Relaxed surfaces of Nb4N5 (I4/m)

Miller indices refer to the conventional cell with roughly a = 6.9 Å, c = 4.3 Å. A slab's termination, or an adsorbate's site, needn't be the most stable one. Unless it was free, the lattice is the bulk crystal's, which may come from another functional.

A (001) slab with SH added as an adsorbate (HN20Nb16S), relaxed in r2SCAN with the first 18 atoms held:
38
Lattice="6.8792 0 0 0 6.8792 0 0 0 21.1997" pbc="T T F"
N 0 0 5.95
N 4.114 1.269 6.053
N 1.269 2.766 6.053
N 5.61 4.114 6.053
N 2.766 5.61 6.053
Nb 2.063 0.859 6.249
Nb 6.021 2.063 6.249
Nb 0.859 4.816 6.249
Nb 4.816 6.021 6.249
Nb 4.129 1.503 8.214
Nb 1.503 2.75 8.214
Nb 5.376 4.129 8.214
Nb 2.75 5.376 8.214
N 2.125 0.639 8.274
N 6.24 2.125 8.274
N 3.44 3.44 8.281
N 0.639 4.754 8.274
N 4.754 6.24 8.274
N 4.063 1.28 10.447
N 1.299 2.787 10.422
N 5.543 4.087 10.447
N 2.784 5.536 10.413
Nb 4.924 6.123 10.367
N 6.847 6.866 10.417
Nb 1.898 0.661 10.501
Nb 6.176 1.963 10.471
Nb 0.676 4.926 10.511
Nb 4.221 1.49 12.435
Nb 2.615 5.475 12.439
N 4.691 6.148 12.45
Nb 1.365 2.54 12.454
N 2.174 0.631 12.642
N 6.182 2.156 12.593
N 3.384 3.342 12.697
Nb 5.629 4.289 12.673
N 0.711 4.707 12.704
S 5.31 4.212 15.116
H 6.422 4.862 15.501

A (001) slab with SH added as an adsorbate (HN20Nb16S), relaxed in r2SCAN with the first 18 atoms held:
38
Lattice="6.8792 0 0 0 6.8792 0 0 0 21.1997" pbc="T T F"
N 0 0 5.95
N 4.114 1.269 6.053
N 1.269 2.766 6.053
N 5.61 4.114 6.053
N 2.766 5.61 6.053
Nb 2.063 0.859 6.249
Nb 6.021 2.063 6.249
Nb 0.859 4.816 6.249
Nb 4.816 6.021 6.249
Nb 4.129 1.503 8.214
Nb 1.503 2.75 8.214
Nb 5.376 4.129 8.214
Nb 2.75 5.376 8.214
N 2.125 0.639 8.274
N 6.24 2.125 8.274
N 3.44 3.44 8.281
N 0.639 4.754 8.274
N 4.754 6.24 8.274
N 4.097 1.286 10.419
N 1.344 2.779 10.439
N 5.613 4.063 10.413
Nb 0.734 4.922 10.358
N 0.012 6.855 10.41
Nb 1.95 0.687 10.514
Nb 6.229 1.905 10.494
N 2.8 5.536 10.464
Nb 4.933 6.173 10.488
Nb 4.35 1.371 12.45
Nb 5.428 4.239 12.421
N 0.681 4.718 12.41
Nb 1.378 2.612 12.522
N 3.614 3.358 12.547
Nb 2.563 5.574 12.558
N 4.689 6.152 12.645
N 2.188 0.694 12.707
N 6.247 2.152 12.66
S 2.186 4.068 14.781
H 1.036 4.577 15.269

A (001) slab with SH added as an adsorbate (HN20Nb16S), relaxed in HSE06+D4 with the first 18 atoms held:
38
Lattice="6.8792 0 0 0 6.8792 0 0 0 21.1997" pbc="T T F"
N 0 0 5.95
N 4.114 1.269 6.053
N 1.269 2.766 6.053
N 5.61 4.114 6.053
N 2.766 5.61 6.053
Nb 2.063 0.859 6.249
Nb 6.021 2.063 6.249
Nb 0.859 4.816 6.249
Nb 4.816 6.021 6.249
Nb 4.129 1.503 8.214
Nb 1.503 2.75 8.214
Nb 5.376 4.129 8.214
Nb 2.75 5.376 8.214
N 2.125 0.639 8.274
N 6.24 2.125 8.274
N 3.44 3.44 8.281
N 0.639 4.754 8.274
N 4.754 6.24 8.274
Nb 4.923 6.129 10.314
N 4.066 1.257 10.412
Nb 6.175 1.946 10.446
N 1.287 2.77 10.387
N 5.54 4.09 10.419
N 2.775 5.535 10.376
N 6.841 6.865 10.398
Nb 1.894 0.646 10.456
Nb 0.667 4.933 10.46
Nb 4.251 1.51 12.388
Nb 1.362 2.509 12.39
Nb 2.598 5.523 12.375
N 4.667 6.116 12.402
N 2.171 0.638 12.584
N 6.186 2.177 12.552
N 3.388 3.287 12.596
Nb 5.654 4.323 12.575
N 0.738 4.686 12.627
S 5.28 4.168 15.004
H 6.364 4.833 15.438
